Relaxed structures: amorphous SiO2/HfO2 with an oxide layer of 75% Ti and 25% Ra

Each slab has the added oxide between SiO2 below and HfO2 above. Learned potentials melted, quenched and relaxed it. DFT then relaxed only its middle, for up to 12 steps.

A slab (Hf24O110Ra2Si24Ti6), relaxed in r2SCAN:
166
Lattice="10.5 0 0 0 10.5 0 0 0 29" pbc="T T F"
O 3.78 10.468 5.093
O 1.109 0.936 5.172
O 9.047 0.356 5.383
O 6.567 9.819 5.352
O 8.426 7.992 5.51
Si 2.573 0.771 5.853
Si 8.095 9.594 5.884
Si 10.237 1.318 6.007
O 10.096 2.97 6.017
O 6.473 6.124 6.009
Si 5.128 10.182 6.017
O 3.135 2.263 6.191
O 8.878 5.301 6.256
Si 7.968 6.648 6.366
O 5.051 3.951 6.536
O 5.435 1.147 6.699
O 4.681 8.892 6.902
Si 4.541 2.48 6.987
Si 9.962 4.317 6.979
Si 5.628 5.337 7.159
O 0.673 5.413 7.259
O 2.347 10.496 7.288
O 8.275 9.634 7.497
O 10.433 0.871 7.561
O 2.32 7.533 7.677
O 4.578 6.407 7.767
O 7.896 7.128 7.935
Si 3.906 7.888 7.916
O 10.276 7.886 8.14
Si 0.96 6.769 8.152
Si 1.273 0.52 8.393
O 9.624 3.639 8.426
O 6.603 4.826 8.358
Si 8.754 8.41 8.449
O 4.354 2.448 8.594
O 1.822 1.924 9.028
O 4.207 8.69 9.278
Si 3.094 2.74 9.633
O 1.128 9.96 9.604
O 2.776 4.33 9.726
O 1.075 6.313 9.684
Si 9.388 3.23 9.97
Si 6.739 4.777 9.958
O 8.661 8.523 10.039
O 9.442 1.617 10.323
O 7.906 3.745 10.331
Si 2.288 5.658 10.516
O 7.004 6.263 10.574
O 3.477 6.737 10.631
O 5.468 4.229 10.83
Si 3.987 8.26 10.813
O 10.389 3.946 11.014
O 3.239 2.245 11.184
Si 1.486 9.815 11.189
O 3.051 9.464 11.418
O 5.381 8.16 11.599
Ti 9.232 8.17 11.731
Si 9.705 0.906 11.772
O 0.731 8.525 11.813
O 0.842 0.635 11.93
Si 6.449 6.995 11.917
O 1.796 5.516 12.031
O 9.064 9.979 12.141
O 10.016 6.587 12.445
Si 5.513 4.275 12.462
Si 2.962 2.698 12.739
Ti 0.222 4.618 12.692
O 7.65 7.737 12.694
O 9.107 1.88 12.918
O 5.863 5.817 12.902
O 6.683 3.268 12.985
O 4.088 3.847 13.06
O 1.464 3.167 13.18
Ti 1.241 7.199 13.321
O 3.063 7.337 13.401
Si 8.167 3.036 13.595
O 9.081 4.341 13.573
O 3.327 1.451 13.729
O 4.679 9.272 14.2
O 0.867 5.662 14.411
O 1.292 8.423 14.709
Ti 4.405 0.399 14.805
Ti 3.171 8.301 14.94
O 7.946 2.494 15.094
Ra 0.653 1.307 15.39
Ra 6.995 7.916 15.405
O 6.003 0.811 15.558
O 3.232 10.338 16.036
Si 7.428 1.343 16.081
O 3.799 7.129 16.105
O 8.474 0.104 16.186
Hf 0.271 5.427 16.311
O 10.002 3.675 16.389
O 9.264 6.736 16.469
O 7.365 2.017 17.568
O 2.028 5.121 17.605
O 2.201 1.798 17.816
O 7.609 5.244 17.942
O 9.939 1.571 18.044
O 4.704 1.767 18.008
O 7.67 8.504 17.956
O 2.39 8.704 17.98
O 10.169 8.719 18.03
O 4.923 8.755 17.963
O 4.683 5.148 18.052
Hf 8.861 3.514 18.213
Hf 3.629 7.034 18.154
Hf 8.905 10.242 18.235
Hf 3.513 10.455 18.228
Hf 3.495 3.446 18.337
O 10.019 5.303 18.308
Ti 8.794 6.905 18.383
O 7.332 0.028 19.486
Hf 0.899 1.687 19.47
Hf 6.144 1.733 19.456
Hf 6.221 5.19 19.458
Hf 1.006 8.687 19.504
Hf 6.241 8.678 19.485
Hf 1.027 5.225 19.579
O 2.164 6.873 19.646
O 2.108 0.011 19.682
O 7.339 3.397 19.672
O 2.128 3.485 19.771
O 7.392 6.903 19.759
O 10.083 3.398 19.905
O 4.869 6.993 19.884
O 4.825 10.464 19.919
O 4.803 3.433 19.953
O 10.082 7.036 19.959
O 10.103 10.423 19.972
O 0.734 1.704 21.611
O 5.987 1.704 21.617
O 0.737 5.2 21.61
O 5.986 5.206 21.618
O 0.736 8.701 21.611
O 5.989 8.701 21.616
O 3.461 1.707 21.814
O 8.707 1.705 21.805
O 3.459 5.208 21.812
O 8.709 5.208 21.805
O 3.459 8.709 21.813
O 8.711 8.705 21.805
Hf 4.575 3.459 22.102
Hf 9.823 3.456 22.091
Hf 4.573 6.959 22.104
Hf 9.825 6.956 22.092
Hf 4.575 10.457 22.105
Hf 9.824 10.457 22.093
Hf 1.988 1.706 23.198
Hf 7.241 1.704 23.199
Hf 1.987 5.204 23.198
Hf 7.242 5.206 23.199
Hf 1.986 8.705 23.199
Hf 7.243 8.703 23.199
O 0.694 3.457 23.566
O 3.135 3.456 23.626
O 5.947 3.458 23.574
O 8.388 3.456 23.618
O 0.693 6.956 23.567
O 3.133 6.956 23.627
O 5.947 6.961 23.574
O 8.39 6.954 23.622
O 0.695 10.456 23.567
O 3.135 10.457 23.628
O 5.949 10.455 23.574
O 8.39 10.455 23.621

A slab (Hf24O110Ra2Si24Ti6), relaxed in r2SCAN:
166
Lattice="10.5 0 0 0 10.5 0 0 0 29" pbc="T T F"
O 0.8 4.905 5.116
O 2.121 7.28 5.1
O 3.674 9.359 5.405
O 4.831 1.484 5.509
O 0.813 2.128 5.461
O 10.127 7.461 5.471
O 3.021 3.514 5.577
Si 0.868 6.426 5.684
O 6.137 9.443 5.74
Si 1.425 3.586 5.864
O 0.05 10.174 5.874
Si 4.831 10.38 5.984
Si 3.241 7.932 6.072
O 5.405 4.219 6.25
Si 4.372 2.923 6.265
O 4.287 6.705 6.256
Si 9.913 8.779 6.424
O 6.742 6.724 6.492
Si 0.687 0.964 6.611
Si 6.857 8.357 6.736
O 8.355 8.876 6.654
Si 5.452 5.758 6.863
O 1.055 6.288 7.302
O 2.126 0.716 7.354
O 1.073 3.748 7.44
O 2.691 8.242 7.589
O 4.603 10.493 7.576
O 10.264 1.556 7.835
O 4.023 2.496 7.808
O 0.096 8.623 7.887
Si 3.498 0.993 8.206
Si 1.317 7.613 8.192
O 6.269 8.581 8.222
O 5.309 5.519 8.47
Si 0.381 2.865 8.594
O 9.635 3.712 9.296
Si 6.534 8.992 9.735
O 3.41 0.815 9.774
O 1.384 2.424 9.812
O 3.073 5.653 9.813
O 1.195 7.323 9.772
Si 4.663 5.375 9.91
O 7.156 10.432 10.041
O 5.03 8.97 10.325
O 4.892 3.928 10.533
O 7.608 8.028 10.522
O 9.145 5.984 10.604
Si 9.111 4.364 10.702
Si 2.378 1.558 10.776
Si 2.144 6.528 10.811
O 5.263 6.464 10.956
O 9.633 10.195 11.011
Si 8.121 0.176 11.329
O 8.159 1.769 11.366
O 7.647 4.141 11.433
Si 8.701 7.286 11.444
Si 4.611 7.88 11.41
O 3.015 7.702 11.539
O 1.735 0.342 11.631
O 3.203 2.473 11.814
O 10.127 3.834 11.82
O 1.537 5.566 11.933
Si 4.498 3.415 12.021
O 10.088 7.961 12.025
Si 7.357 2.787 12.306
Ti 0.392 9.807 12.267
O 5.769 2.528 12.473
Si 0.641 4.54 12.844
O 5.309 8.36 12.773
O 7.642 10.146 12.828
O 8.074 7.138 12.983
O 4.278 4.622 13.094
O 10.302 0.494 13.483
O 1.366 3.265 13.495
O 7.922 2.551 13.814
O 10.368 5.474 13.927
Ti 6.68 8.304 13.902
O 0.948 8.599 13.989
Hf 9.879 7.411 14.173
Ti 4.442 5.942 14.421
O 3.275 7.255 14.37
Ti 1.113 1.749 14.541
Hf 8.499 0.733 14.6
O 6.124 6.7 14.653
O 2.068 0.244 15.105
O 8.609 8.97 15.052
O 5.931 9.439 15.181
O 10.044 1.888 15.433
Hf 2.432 8.763 15.446
O 1.965 2.838 15.938
Ra 8.191 4.219 16.045
O 4.121 5.106 16.019
O 9.482 6.815 16.133
O 7.717 1.108 16.356
O 4.556 2.049 16.489
Ti 3.469 3.387 16.646
O 1.358 7.791 16.7
O 4.299 8.069 16.72
Si 5.675 8.949 16.7
Ti 8.63 8.239 16.966
O 6.86 7.936 17.18
Ra 0.675 1.28 17.788
O 5.769 10.194 17.753
O 10.041 4.775 17.906
O 9.15 9.87 17.852
O 2.837 10.163 17.925
Hf 4.265 6.354 18.02
O 5.855 5.125 18.052
O 2.446 5.44 18.102
Hf 0.541 6.53 18.081
Hf 7.559 0.881 18.366
Hf 4.292 1.005 18.358
O 3.186 2.789 18.482
O 9.209 7.463 18.61
O 8.653 2.505 18.68
O 5.99 2.116 19.035
O 3.905 7.681 19.389
O 0.994 7.97 19.452
Hf 6.065 4.041 19.684
Hf 9.612 3.956 19.679
Hf 2.645 9.159 19.719
O 0.799 2.856 19.832
Hf 2.305 4.138 19.77
Hf 9.69 9.129 19.784
O 4.27 4.954 20.112
O 0.714 5.402 20.141
O 8.048 10.414 20.098
O 4.031 0.196 20.177
O 7.794 4.9 20.162
O 0.744 10.358 20.157
O 2.523 4.004 21.826
O 6.02 4.006 21.828
O 9.522 4 21.83
O 9.521 9.25 21.841
O 2.522 9.252 21.842
O 6.021 9.254 21.842
O 2.523 1.278 22.03
O 6.025 1.278 22.032
O 9.523 1.273 22.035
O 2.522 6.53 22.027
O 6.027 6.53 22.032
O 9.524 6.528 22.028
Hf 0.774 0.164 22.326
Hf 4.273 0.165 22.326
Hf 7.772 0.164 22.328
Hf 0.773 5.416 22.312
Hf 4.273 5.418 22.312
Hf 7.775 5.416 22.316
Hf 9.524 2.75 23.414
Hf 2.524 2.755 23.412
Hf 6.024 2.754 23.413
Hf 2.523 7.997 23.421
Hf 6.025 7.999 23.423
Hf 9.525 7.996 23.421
O 0.774 1.606 23.844
O 4.274 1.607 23.842
O 7.774 1.605 23.847
O 0.776 4.045 23.783
O 4.27 4.046 23.783
O 7.769 4.043 23.785
O 7.779 6.85 23.846
O 0.773 6.85 23.843
O 4.273 6.851 23.841
O 0.773 9.291 23.797
O 4.272 9.292 23.797
O 7.769 9.29 23.799

A slab (Hf24O110Ra2Si24Ti6), relaxed in r2SCAN:
166
Lattice="10.5 0 0 0 10.5 0 0 0 29" pbc="T T F"
O 8.537 1.519 5.102
O 7.627 9.33 5.138
O 7.318 6.586 5.204
O 9.685 7.836 5.334
O 0.241 3.421 5.444
O 8.149 4.062 5.377
O 1.026 5.926 5.608
O 5.529 4.662 5.749
Si 7.677 0.293 5.832
Si 9.214 2.897 5.761
Si 8.112 7.9 5.768
Si 7.079 5.138 5.938
O 2.837 4.144 5.996
Si 1.261 4.443 6.246
Si 0.442 7.311 6.186
O 6.146 0.677 6.266
O 1.574 8.473 6.452
Si 4.309 4.074 6.674
O 4.557 2.524 6.987
O 8.451 0.153 7.25
O 9.367 2.627 7.359
O 7.882 7.853 7.389
O 7.405 5.312 7.53
Si 5.653 1.527 7.585
O 10.353 6.924 7.637
O 3.285 7.091 7.75
Si 2.449 8.462 7.836
O 0.984 4.418 7.865
Si 8.473 1.536 8.119
O 4.376 4.827 8.109
O 7.002 2.208 8.188
O 3.362 9.729 8.184
Si 7.291 6.694 8.378
O 5.745 7.101 8.526
Si 4.351 6.326 8.685
O 5.247 0.602 8.829
Si 9.86 6.893 9.235
Si 0.882 4.34 9.446
O 1.803 8.549 9.351
O 9.173 1.065 9.506
O 8.273 6.675 9.597
Si 2.554 9.999 9.62
O 1.386 0.603 9.758
O 0.276 2.966 9.917
O 10.451 5.553 9.879
Si 0.067 1.427 10.245
O 2.25 4.552 10.253
O 3.978 6.365 10.289
O 10.179 8.077 10.297
Si 5.285 0.172 10.373
O 3.733 10.206 10.708
O 6.357 9.503 10.777
Si 2.781 5.742 11.213
O 5.757 1.44 11.255
O 1.734 6.907 11.637
O 10.404 1.312 11.839
Si 0.294 7.656 11.751
Si 6.926 9.332 12.302
O 9.688 6.655 12.397
O 3.155 4.995 12.617
O 7.142 7.751 12.606
O 0.388 8.994 12.681
O 3.859 2.461 12.812
O 8.28 10.085 12.754
Ti 5.542 1.865 13.005
Si 10.389 2.233 13.168
O 9.289 3.429 13.173
O 5.702 10.059 13.192
O 1.301 3.064 13.26
O 6.681 3.221 13.27
Si 8.409 6.998 13.334
Si 2.846 3.584 13.4
O 7.844 5.581 13.841
Ti 9.742 9.725 13.901
Si 7.956 3.962 13.965
O 10.098 1.182 14.373
O 9 8.044 14.442
O 5.321 1.414 14.932
O 3.235 9.842 14.917
Ti 5.019 10.071 14.932
O 3.106 3.765 14.973
O 8.189 3.647 15.517
O 0.42 9.573 15.537
O 1.038 6.851 15.74
O 5.877 8.781 15.827
O 8.198 10.252 15.833
O 5.651 4.429 15.865
Ra 0.341 4.257 16.113
Hf 4.542 2.879 16.28
Ra 3.928 6.497 16.272
Ti 2.262 10.264 16.451
Ti 0.111 7.972 16.636
O 1.128 1.438 16.826
Hf 9.669 0.603 16.938
Ti 7.426 9.115 17.018
O 3.597 0.983 17.132
Hf 7.206 4.328 17.22
O 8.774 7.829 17.174
O 3.061 9.003 17.466
O 3.293 3.674 17.634
O 8.94 5.309 17.626
O 9.061 2.308 17.696
O 5.946 2.71 17.78
O 6.181 6.01 17.928
O 0.501 9.678 17.872
O 5.915 9.742 18.244
O 0.587 6.877 18.331
Hf 2.179 2.251 18.358
O 8.432 10.118 18.373
O 0.71 3.393 18.795
O 3.535 6.447 19.116
Hf 9.098 6.584 19.143
Hf 3.936 9.825 19.148
O 7.587 4.008 19.355
O 2.368 0.626 19.547
Hf 9.386 2.982 19.582
Hf 5.564 6.486 19.706
O 7.462 7.713 19.691
Hf 6.068 2.779 19.809
Hf 1.794 6.807 19.905
Hf 0.676 9.936 19.873
Hf 7.003 10.017 19.9
O 2.336 8.662 20.023
O 7.592 1.459 20.083
O 5.016 0.939 20.152
O 10.205 1.164 20.282
O 5.095 4.598 20.334
O 9.853 4.997 20.302
O 10.21 8.158 20.326
O 4.981 8.446 20.288
O 6.216 2.972 21.935
O 6.214 6.476 21.938
O 6.213 9.983 21.934
O 0.968 2.967 21.956
O 0.967 6.472 21.959
O 0.968 9.974 21.957
O 3.687 2.974 22.139
O 8.941 2.969 22.143
O 3.684 6.476 22.135
O 8.941 6.473 22.146
O 3.685 9.976 22.137
O 8.941 9.972 22.141
Hf 4.804 1.226 22.418
Hf 10.059 1.221 22.438
Hf 4.803 4.726 22.419
Hf 10.056 4.721 22.441
Hf 4.802 8.227 22.416
Hf 10.057 8.223 22.44
Hf 2.223 2.972 23.538
Hf 7.464 2.97 23.524
Hf 2.223 6.473 23.538
Hf 7.464 6.474 23.525
Hf 2.223 9.973 23.539
Hf 7.464 9.974 23.523
O 0.928 1.225 23.915
O 6.172 1.23 23.895
O 0.926 4.723 23.915
O 6.171 4.727 23.892
O 0.927 8.225 23.915
O 6.172 8.232 23.888
O 3.372 1.222 23.955
O 8.614 1.22 23.957
O 3.37 4.725 23.953
O 8.61 4.72 23.956
O 3.372 8.223 23.954
O 8.611 8.224 23.958

A slab (Hf24O110Ra2Si24Ti6), relaxed in r2SCAN:
166
Lattice="10.5 0 0 0 10.5 0 0 0 29" pbc="T T F"
O 0.289 7.352 5.127
O 8.168 8.371 5.126
O 7.539 0.433 5.286
O 8.546 5.795 5.335
O 2.95 8.216 5.332
O 5.524 9.154 5.257
O 7.878 3.098 5.661
Si 9.219 7.242 5.66
Si 7.068 9.426 5.727
O 3.415 0.221 5.988
O 10.325 4.081 6.032
Si 4.06 9.236 5.987
O 9.895 1.526 6.054
Si 1.636 7.568 6.053
Si 8.265 1.59 6.163
O 1.94 2.366 6.181
Si 8.732 4.411 6.154
Si 0.412 2.685 6.597
O 2.099 6.208 6.826
Si 2.875 1.327 7.032
O 1.203 8.597 7.243
O 9.375 7.399 7.277
O 7.112 9.356 7.359
O 4.313 8.902 7.538
O 7.849 1.303 7.741
O 4.19 2.051 7.677
O 8.316 4.594 7.698
Si 10.303 8.498 8.041
O 9.588 9.929 7.991
O 1.874 0.763 8.222
O 0.317 2.795 8.226
O 5.764 4.244 8.227
O 3.12 4.274 8.252
Si 2.657 5.803 8.301
Si 8.041 10.284 8.327
Si 4.426 3.384 8.58
O 3.954 6.67 8.757
Si 7.203 4.589 8.851
Si 4.058 8.265 9.014
Si 1.043 1.757 9.254
O 1.405 5.895 9.313
O 7.188 6.074 9.529
O 10.434 8.07 9.584
O 2.748 8.554 9.948
O 5.31 8.785 9.917
O 7.769 10.03 9.87
O 7.567 3.549 10.073
O 4.559 3.177 10.151
O 0.138 0.846 10.268
O 1.9 2.651 10.297
Si 0.389 6.672 10.273
O 9.592 5.737 10.532
O 5.425 0.879 10.691
Si 8.087 6.266 10.864
Si 5.286 9.836 11.159
O 8.211 7.782 11.33
Si 7.947 9.357 11.332
Si 4.979 2.248 11.387
Si 2.518 3.309 11.635
O 3.026 4.84 11.598
Si 7.485 3.704 11.699
O 1.021 7.024 11.714
Si 0.039 0.33 11.799
Ti 2.573 8.564 11.821
O 7.453 5.305 12.015
O 3.928 9.753 11.957
O 6.56 9.559 12.121
O 9.119 10.148 12.072
O 6.161 2.938 12.24
O 3.605 2.246 12.267
O 1.192 9.81 12.339
O 8.737 3.074 12.479
O 1.38 3.622 12.779
O 3.206 7.278 12.874
O 0.297 1.429 12.981
Hf 1.972 5.728 13.05
Ti 10.179 3.276 13.558
O 10.309 5.2 13.844
O 3.018 9.674 14.284
Hf 1.409 0.3 14.387
O 2.926 5.172 14.841
O 10.216 10.004 15.046
O 1.063 7.165 15.236
O 10.021 2.836 15.273
O 1.942 1.843 15.513
Ti 9.81 5.772 15.552
O 9.127 7.537 15.75
Si 3.416 9.176 15.77
O 3.651 7.588 15.958
Ti 2.381 6.263 16.111
Ti 0.065 8.581 16.07
O 8.388 4.992 16.249
O 1.908 9.579 16.448
O 4.642 10.011 16.375
O 0.749 4.884 16.505
Ti 0.889 2.712 16.647
Ra 5.004 4.442 17.131
Ra 7.75 9.985 17.095
O 10.262 9.073 17.838
O 0.172 1.408 17.854
O 2.202 3.457 17.869
O 6.079 1.378 18.012
O 6.675 6.492 18.046
O 2.599 6.203 18.063
O 10.026 6.417 18.226
Hf 4.623 0.006 18.346
O 2.888 1.068 18.278
Hf 8.248 5.273 18.274
O 9.759 3.802 18.568
Hf 1.406 10.157 18.551
Hf 0.994 4.946 18.697
O 3.177 9.041 18.705
O 7.061 3.818 18.781
O 5.859 9.101 18.863
O 4.543 3.491 19.573
Hf 6.55 7.526 19.746
O 8.248 8.753 19.664
Hf 10.059 2.22 19.761
Hf 6.304 2.318 19.761
Hf 2.905 2.452 19.759
Hf 2.857 7.417 19.771
Hf 9.886 7.753 19.772
O 1.126 8.756 20.007
O 8.219 1.436 20.141
O 1.127 0.927 20.227
O 1.196 3.53 20.186
O 8.264 6.202 20.225
O 4.667 6.65 20.221
O 4.638 0.986 20.266
O 1.198 6.237 20.279
O 2.933 2.224 21.905
O 6.429 2.221 21.904
O 9.932 2.219 21.904
O 2.925 7.473 21.899
O 6.432 7.47 21.901
O 9.934 7.469 21.901
O 2.93 4.946 22.095
O 6.432 4.944 22.095
O 9.932 4.941 22.091
O 2.932 10.198 22.096
O 6.431 10.194 22.093
O 9.932 10.194 22.092
Hf 1.182 0.814 22.387
Hf 4.682 0.815 22.387
Hf 8.182 0.812 22.386
Hf 1.18 6.064 22.383
Hf 4.681 6.062 22.383
Hf 8.183 6.061 22.384
Hf 2.931 3.479 23.488
Hf 6.431 3.477 23.486
Hf 9.932 3.477 23.486
Hf 2.93 8.726 23.484
Hf 6.431 8.727 23.483
Hf 9.932 8.726 23.484
O 1.182 2.186 23.859
O 4.682 2.187 23.86
O 8.181 2.185 23.855
O 1.179 4.628 23.913
O 4.681 4.628 23.913
O 8.183 4.628 23.914
O 1.181 7.435 23.857
O 4.677 7.437 23.851
O 8.183 7.435 23.854
O 1.18 9.877 23.913
O 4.682 9.877 23.913
O 8.181 9.876 23.912

A slab (Hf24O110Ra2Si24Ti6), relaxed in r2SCAN:
166
Lattice="10.5 0 0 0 10.5 0 0 0 29" pbc="T T F"
O 8.62 4.161 5.199
O 5.714 4.137 5.392
O 0.747 5.16 5.357
O 2.702 7.331 5.485
O 5.277 7.773 5.671
O 3.892 2.138 5.819
O 7.341 6.293 5.808
Si 7.195 4.681 5.87
Si 10.064 4.243 6.019
O 3.81 9.864 5.996
O 3.202 4.806 6.108
Si 2.022 5.938 6.074
Si 4.367 3.67 6.242
Si 3.845 8.242 6.239
O 0.061 2.708 6.368
Si 6.628 7.547 6.525
O 7.486 8.92 6.457
O 9.301 0.423 6.638
Si 3.911 0.792 6.777
Si 8.727 9.537 7.289
O 7.202 4.192 7.408
O 9.757 8.275 7.371
Si 9.943 1.676 7.492
O 9.688 4.899 7.47
O 1.394 6.51 7.457
O 2.667 0.768 7.788
O 5.21 1.019 7.773
O 4.679 3.568 7.831
O 3.847 7.892 7.843
O 6.277 7.185 8.092
Si 0.535 7.675 8.177
Si 8.517 4.153 8.327
O 8.979 2.593 8.444
O 1.433 8.998 8.421
O 0.371 0.977 8.624
O 8.257 10.079 8.739
Si 1.675 0.043 8.825
Si 5.148 2.332 8.76
Si 4.896 7.31 8.95
O 8.341 4.983 9.647
O 4.219 5.976 9.557
O 0.091 7.077 9.579
O 6.235 3.027 9.785
O 4.157 2 10.04
O 5.163 8.292 10.215
O 2.301 0.063 10.293
Si 8.38 9.91 10.424
O 9.935 10.13 10.871
Si 5.097 2.934 11.032
Si 3.573 5.632 11.013
O 1.955 5.805 11.011
Si 0.583 6.687 11.054
O 8.114 8.414 11.107
Si 8.52 5.075 11.216
O 7.427 0.438 11.281
O 4.179 4.205 11.448
O 9.893 5.798 11.632
O 7.277 5.991 11.725
Si 2.781 0.079 11.8
Si 4.783 8.15 11.795
O 8.623 3.638 11.902
O 0.629 8.036 11.934
O 4.079 6.735 12.081
O 3.796 9.356 12.148
O 5.947 2.425 12.279
Si 7.543 7.476 12.326
Si 0.072 9.524 12.258
O 3.501 1.302 12.537
Si 6.946 1.196 12.672
O 6.11 8.157 12.732
O 1.447 10.322 12.698
O 0.241 2.239 13.43
Ti 9.297 3.283 13.542
O 6.004 0.265 13.644
O 9.723 9.946 13.555
O 8.085 1.766 13.665
O 8.342 7.247 13.732
Ti 4.182 0.649 14.159
O 10.374 4.901 14.155
O 1.774 7.401 14.385
Ti 0.384 0.769 14.524
O 8.076 4.207 14.773
O 2.297 1.197 15.032
Ti 8.778 5.838 15.021
O 4.655 2.057 15.149
O 3.974 9.537 15.102
Hf 1.403 5.697 15.252
O 2.711 4.166 15.393
Ra 6.923 8.929 15.617
Hf 2.302 8.703 15.783
O 0.62 9.759 15.808
O 10.025 1.518 15.959
Ti 3.087 2.58 16.083
Ra 7.077 2.228 16.31
O 10.236 6.196 16.309
O 7.522 6.396 16.253
O 2.534 6.914 16.712
Hf 0.138 0.375 17.538
O 4.32 2.579 17.604
O 1.905 1.857 17.664
O 8.747 10.199 17.723
O 2.138 9.854 17.812
O 1.563 4.637 17.881
O 8.636 4.591 17.947
O 4.949 10.477 17.965
O 5.149 5.12 18.051
Hf 7.038 6.005 18.2
O 6.349 7.897 18.222
O 0.058 8.226 18.246
Hf 3.231 5.953 18.373
Hf 10.352 6.115 18.364
Ti 3.408 0.846 18.484
O 10.228 2.156 18.979
O 6.875 2.429 19.032
O 8.622 6.954 19.145
O 3.737 7.712 19.13
Hf 8.794 8.981 19.34
Hf 1.521 3.253 19.352
Hf 5.12 3.435 19.38
O 1.532 6.665 19.376
Hf 5.251 9.091 19.382
Hf 8.617 3.331 19.496
Hf 1.74 8.643 19.463
O 3.354 2.133 19.822
O 3.366 4.64 19.927
O 10.397 4.614 19.943
O 0.031 9.982 19.92
O 6.887 4.792 19.959
O 7.029 9.852 19.998
O 3.382 10.059 19.983
O 1.683 3.505 21.587
O 5.182 3.511 21.585
O 8.69 3.505 21.587
O 1.686 8.754 21.595
O 5.185 8.759 21.593
O 8.694 8.754 21.596
O 1.682 0.782 21.79
O 5.184 0.784 21.785
O 8.686 0.781 21.789
O 1.685 6.033 21.788
O 5.186 6.037 21.78
O 8.687 6.034 21.785
Hf 3.436 4.922 22.069
Hf 6.935 4.924 22.068
Hf 10.436 4.92 22.073
Hf 3.432 10.171 22.078
Hf 6.934 10.172 22.077
Hf 10.436 10.169 22.081
Hf 1.683 2.26 23.175
Hf 5.183 2.26 23.169
Hf 8.684 2.258 23.173
Hf 1.686 7.506 23.18
Hf 5.187 7.507 23.175
Hf 8.689 7.504 23.178
O 3.433 3.555 23.544
O 6.932 3.554 23.539
O 10.433 3.554 23.549
O 6.937 8.803 23.549
O 3.434 1.114 23.6
O 6.932 1.114 23.598
O 10.432 1.112 23.603
O 3.439 6.36 23.597
O 6.936 6.361 23.596
O 10.435 6.359 23.601
O 3.434 8.803 23.551
O 10.439 8.801 23.558
